Relaxed surfaces of AlIrPt8Zn2 (P4/mmm)

Miller indices refer to the conventional cell with roughly a = 3.9 Å, c = 11.8 Å. A slab's termination, or an adsorbate's site, needn't be the most stable one. Unless it was free, the lattice is the bulk crystal's, which may come from another functional.

A (113) slab (5 Al, 5 Ir, 40 Pt and 10 Zn atoms), relaxed in r2SCAN:
60
Lattice="5.466 0 0 2.733 14.3602 0 0 0 23.3574" pbc="T T F"
Pt 1.386 0.806 7.242
Pt 4.08 0.806 7.242
Pt 2.733 3.218 7.216
Zn 5.466 3.227 7.184
Pt 1.359 5.646 7.207
Pt 4.107 5.646 7.207
Zn 2.733 8.054 7.181
Pt 5.466 8.02 7.253
Pt 4.096 10.502 7.26
Pt 6.836 10.502 7.26
Ir 2.733 12.807 7.313
Al 5.466 12.832 7.301
Zn 2.733 1.688 9.432
Pt 1.363 4.07 9.449
Pt 4.103 4.07 9.449
Zn 5.466 6.441 9.407
Al 2.733 11.235 9.433
Pt 5.466 1.667 9.477
Pt 2.733 6.491 9.458
Pt 4.099 8.897 9.486
Pt 6.833 8.897 9.486
Ir 5.466 11.253 9.472
Pt 4.097 13.6 9.485
Pt 6.835 13.6 9.485
Zn 2.733 4.881 11.644
Pt 2.733 0.087 11.695
Zn 5.466 0.117 11.714
Pt 1.366 2.499 11.679
Pt 4.099 2.499 11.679
Pt 5.466 4.911 11.662
Pt 4.098 7.338 11.695
Pt 6.834 7.338 11.695
Ir 2.733 9.679 11.679
Al 5.466 9.679 11.679
Pt 4.098 12.02 11.663
Pt 6.834 12.02 11.663
Pt 1.37 0.928 13.909
Pt 4.096 0.928 13.909
Pt 2.733 3.331 13.881
Zn 5.466 3.31 13.926
Pt 1.369 5.758 13.873
Pt 4.097 5.758 13.873
Al 2.733 8.123 13.925
Ir 5.466 8.105 13.886
Pt 4.099 10.461 13.872
Pt 6.833 10.461 13.872
Pt 2.733 12.867 13.9
Zn 5.466 12.917 13.951
Ir 2.733 6.551 16.045
Pt 5.466 1.78 16.141
Pt 1.347 4.192 16.115
Pt 4.119 4.192 16.115
Al 5.466 6.526 16.056
Pt 4.096 8.856 16.097
Pt 6.836 8.856 16.097
Pt 5.466 11.338 16.105
Zn 2.733 1.771 16.173
Zn 2.733 11.305 16.176
Pt 4.107 13.713 16.15
Pt 6.825 13.713 16.15

A (001) slab (1 Al, 1 Ir, 8 Pt and 2 Zn atoms), relaxed in r2SCAN with the first 4 atoms held:
12
Lattice="3.865 0 0 0 3.865 0 0 0 24.1123" pbc="T T F"
Pt 1.933 0 10.98
Pt 0 1.933 10.98
Zn 0 0 13.01
Pt 1.933 1.933 12.978
Pt 1.933 0 7.243
Pt 0 1.933 7.243
Al 0 0 9.073
Ir 1.933 1.933 9.081
Pt 1.933 0 14.951
Pt 0 1.933 14.951
Zn 0 0 16.92
Pt 1.933 1.933 16.891

A (112) slab (5 Al, 5 Ir, 40 Pt and 10 Zn atoms), relaxed in r2SCAN with the first 24 atoms held:
60
Lattice="5.466 0 0 0 12.995 0 0 0 26.3135" pbc="T T F"
Ir 0 9.546 10.879
Al 2.733 9.546 10.879
Pt 1.366 7.239 11.315
Pt 4.099 7.239 11.315
Zn 0 4.822 11.701
Pt 2.733 4.852 11.715
Pt 1.366 2.474 12.119
Pt 4.099 2.474 12.119
Pt 0 0.096 12.523
Zn 2.733 0.126 12.537
Pt 1.366 10.705 12.922
Pt 4.099 10.705 12.922
Al 0 8.397 13.359
Ir 2.733 8.397 13.359
Pt 1.366 6.089 13.795
Pt 4.099 6.089 13.795
Pt 0 3.702 14.195
Zn 2.733 3.673 14.181
Pt 1.366 1.324 14.598
Pt 4.099 1.324 14.598
Pt 2.733 11.942 15.002
Zn 0 11.971 15.016
Pt 1.366 9.555 15.402
Pt 4.099 9.555 15.402
Pt 1.406 4.62 7.302
Pt 4.06 4.62 7.302
Pt 0 2.323 7.621
Zn 2.733 2.301 7.558
Pt 1.341 0.009 8.022
Pt 4.125 0.009 8.022
Ir 2.733 10.725 8.507
Al 0 10.751 8.456
Pt 1.365 8.485 8.829
Pt 4.101 8.485 8.829
Zn 2.733 6.146 9.059
Pt 0 6.081 9.17
Pt 1.368 3.644 9.712
Pt 4.098 3.644 9.712
Zn 0 1.282 10.059
Pt 2.733 1.263 10.078
Pt 1.365 11.867 10.492
Pt 4.101 11.867 10.492
Ir 0 7.238 15.817
Al 2.733 7.272 15.824
Pt 1.367 4.928 16.213
Pt 4.099 4.928 16.213
Zn 0 2.481 16.6
Pt 2.733 2.504 16.625
Pt 1.393 0.046 17.194
Pt 4.073 0.046 17.194
Zn 2.733 10.727 17.546
Pt 0 10.754 17.459
Pt 1.37 8.351 17.87
Pt 4.096 8.351 17.87
Al 0 6.091 18.232
Ir 2.733 6.098 18.201
Pt 1.348 3.84 18.666
Pt 4.118 3.84 18.666
Pt 0 1.518 18.96
Zn 2.733 1.514 19.02

A (111) slab (4 Al, 4 Ir, 32 Pt and 8 Zn atoms), relaxed in r2SCAN:
48
Lattice="5.466 0 0 2.733 12.1022 0 0 0 24.1068" pbc="T T F"
Pt 1.402 1.456 7.321
Pt 4.064 1.456 7.321
Pt 2.733 7.635 7.347
Zn 5.466 7.647 7.295
Pt 1.361 5.472 8.079
Pt 4.105 5.472 8.079
Ir 2.733 11.495 8.199
Al 5.466 11.5 8.186
Zn 2.733 3.3 8.763
Pt 5.466 3.25 8.866
Pt 4.119 9.376 8.869
Pt 6.813 9.376 8.869
Pt 1.361 0.996 9.931
Pt 4.105 0.996 9.931
Zn 2.733 7.032 9.869
Pt 5.466 7.077 9.871
Pt 1.368 4.779 10.722
Pt 4.098 4.779 10.722
Al 2.733 10.852 10.733
Ir 5.466 10.884 10.74
Pt 2.733 2.587 11.642
Zn 5.466 2.635 11.629
Pt 4.105 8.705 11.587
Pt 6.827 8.705 11.587
Pt 1.361 0.312 12.52
Pt 4.105 0.312 12.52
Pt 2.733 6.429 12.465
Zn 5.466 6.381 12.478
Pt 1.368 4.237 13.385
Pt 4.098 4.237 13.385
Ir 2.733 10.235 13.367
Al 5.466 10.267 13.374
Pt 5.466 1.939 14.236
Zn 2.733 1.984 14.238
Pt 4.105 8.02 14.176
Pt 6.827 8.02 14.176
Pt 5.466 5.767 15.24
Pt 4.08 11.742 15.238
Pt 6.852 11.742 15.238
Zn 2.733 5.716 15.344
Al 2.733 9.619 15.921
Ir 5.466 9.624 15.907
Pt 1.361 3.544 16.027
Pt 4.105 3.544 16.027
Pt 2.733 1.382 16.76
Zn 5.466 1.369 16.812
Pt 4.064 7.56 16.786
Pt 6.868 7.56 16.786

A (112) slab (10 Al, 10 Ir, 80 Pt and 20 Zn atoms), relaxed in r2SCAN:
120
Lattice="5.466 0 0 0 25.99 0 0 0 26.7173" pbc="T T F"
Pt 1.407 4.585 7.327
Pt 4.059 4.585 7.327
Zn 2.733 2.27 7.599
Pt 0 2.296 7.662
Pt 0 15.273 7.711
Zn 2.733 15.272 7.652
Pt 1.348 12.963 8.054
Pt 4.118 12.963 8.054
Pt 1.34 25.978 8.063
Pt 4.126 25.978 8.063
Al 0 10.736 8.497
Ir 2.733 10.716 8.535
Al 0 23.723 8.51
Ir 2.733 23.713 8.562
Pt 1.362 8.489 8.837
Pt 4.104 8.489 8.837
Pt 1.37 21.454 8.865
Pt 4.096 21.454 8.865
Zn 2.733 6.145 9.045
Zn 2.733 19.083 9.135
Pt 0 6.075 9.15
Pt 0 19.057 9.244
Pt 1.394 16.756 9.455
Pt 4.072 16.756 9.455
Pt 1.366 3.623 9.748
Pt 4.1 3.623 9.748
Zn 0 1.268 10.111
Pt 2.733 1.252 10.128
Zn 0 14.312 10.096
Pt 2.733 14.299 10.071
Pt 1.366 11.871 10.526
Pt 4.1 11.871 10.526
Pt 1.366 24.873 10.547
Pt 4.1 24.873 10.547
Ir 0 9.549 10.921
Al 2.733 9.523 10.903
Al 2.733 22.534 10.912
Ir 0 22.564 10.926
Pt 1.364 7.218 11.29
Pt 4.102 7.218 11.29
Pt 1.367 20.24 11.323
Pt 4.099 20.24 11.323
Zn 0 17.797 11.604
Pt 2.733 17.86 11.641
Zn 0 4.854 11.687
Pt 2.733 4.863 11.725
Pt 1.366 15.507 12.069
Pt 4.1 15.507 12.069
Pt 1.369 2.467 12.169
Pt 4.097 2.467 12.169
Pt 0 13.1 12.544
Zn 2.733 13.141 12.531
Pt 0 0.088 12.602
Zn 2.733 0.118 12.609
Pt 1.366 10.693 12.948
Pt 4.1 10.693 12.948
Pt 1.369 23.699 12.965
Pt 4.097 23.699 12.965
Al 0 8.397 13.359
Ir 2.733 8.397 13.359
Al 0 21.392 13.359
Ir 2.733 21.392 13.359
Pt 1.366 6.101 13.77
Pt 4.1 6.101 13.77
Pt 1.369 19.084 13.752
Pt 4.097 19.084 13.752
Pt 0 16.705 14.116
Zn 2.733 16.676 14.109
Pt 0 3.693 14.173
Zn 2.733 3.653 14.187
Pt 1.369 14.327 14.548
Pt 4.097 14.327 14.548
Pt 1.366 1.287 14.649
Pt 4.1 1.287 14.649
Zn 0 11.939 15.03
Pt 2.733 11.93 14.993
Pt 2.733 24.924 15.077
Zn 0 24.987 15.114
Pt 1.364 9.575 15.428
Pt 4.102 9.575 15.428
Pt 1.367 22.544 15.394
Pt 4.099 22.544 15.394
Ir 0 7.245 15.796
Al 2.733 7.271 15.814
Ir 0 20.22 15.791
Al 2.733 20.25 15.805
Pt 1.366 4.922 16.191
Pt 4.1 4.922 16.191
Pt 1.366 17.911 16.17
Pt 4.1 17.911 16.17
Zn 0 2.482 16.621
Pt 2.733 2.495 16.647
Zn 0 15.526 16.606
Pt 2.733 15.541 16.589
Pt 1.366 13.171 16.969
Pt 4.1 13.171 16.969
Pt 1.394 0.038 17.263
Pt 4.072 0.038 17.263
Pt 0 23.727 17.474
Pt 0 10.718 17.567
Zn 2.733 23.7 17.582
Zn 2.733 10.648 17.673
Pt 1.362 8.305 17.88
Pt 4.104 8.305 17.88
Pt 1.37 21.33 17.852
Pt 4.096 21.33 17.852
Al 0 6.058 18.221
Ir 2.733 6.077 18.183
Al 0 19.06 18.207
Ir 2.733 19.071 18.155
Pt 1.348 3.831 18.664
Pt 4.118 3.831 18.664
Pt 1.34 16.806 18.655
Pt 4.126 16.806 18.655
Pt 0 1.521 19.007
Zn 2.733 1.522 19.065
Pt 0 14.498 19.055
Zn 2.733 14.524 19.119
Pt 1.407 12.209 19.39
Pt 4.059 12.209 19.39
